Relaxed surfaces of CaPtSiO5 (C2/c)

Miller indices refer to the conventional cell with roughly a = 6.6 Å, b = 8.8 Å, c = 7.1 Å, beta = 114.0°. A slab's termination, or an adsorbate's site, needn't be the most stable one. Unless it was free, the lattice is the bulk crystal's, which may come from another functional.

A (100) slab (8 Ca, 40 O, 8 Pt and 8 Si atoms), relaxed in r2SCAN:
64
Lattice="7.107 0 0 0 8.8288 0 0 0 26.1014" pbc="T T F"
O 4.531 0.71 7.653
O 0.977 8.118 7.653
O 6.722 2.422 8.006
O 3.168 6.407 8.006
Ca 2.043 1.279 8.327
O 1.991 3.693 8.281
O 5.544 5.136 8.281
Ca 5.596 7.55 8.327
Si 5.372 1.675 8.611
Si 1.818 7.154 8.611
Pt 0.196 4.231 8.663
Pt 3.75 4.598 8.663
O 4.323 2.747 9.301
O 0.77 6.082 9.301
O 6.045 0.622 9.723
O 2.492 8.207 9.723
O 6.712 3.795 10.583
O 3.158 5.034 10.583
O 1.546 1.836 10.794
O 5.1 6.992 10.794
Pt 2.138 0.035 11.545
Pt 5.692 8.794 11.545
O 3.924 0.828 11.575
Si 0.387 2.692 11.568
Ca 4.098 3.039 11.561
Ca 0.545 5.79 11.561
Si 3.941 6.136 11.568
O 0.37 8.001 11.575
O 6.298 1.782 12.233
O 2.745 7.047 12.233
O 1.092 3.695 12.654
O 4.645 5.134 12.654
O 1.807 0.719 13.448
O 5.361 8.109 13.448
O 3.707 2.633 13.868
O 0.154 6.196 13.868
Ca 5.908 1.376 14.541
Si 2.512 1.722 14.533
O 6.082 3.586 14.527
O 2.529 5.243 14.527
Si 6.065 7.107 14.533
Ca 2.354 7.453 14.541
Pt 0.761 4.38 14.556
Pt 4.314 4.449 14.556
O 1.353 2.578 15.307
O 4.906 6.251 15.307
O 3.294 0.619 15.518
O 6.848 8.21 15.518
O 3.961 3.793 16.379
O 0.407 5.036 16.379
O 5.683 1.667 16.801
O 2.129 7.161 16.801
Pt 2.703 0.184 17.438
Pt 6.256 8.645 17.438
Si 4.634 2.74 17.491
Si 1.081 6.089 17.491
O 0.908 0.722 17.821
Ca 0.856 3.136 17.774
Ca 4.41 5.693 17.774
O 4.462 8.107 17.821
O 3.284 1.992 18.095
O 6.838 6.837 18.095
O 5.475 3.704 18.448
O 1.922 5.125 18.448
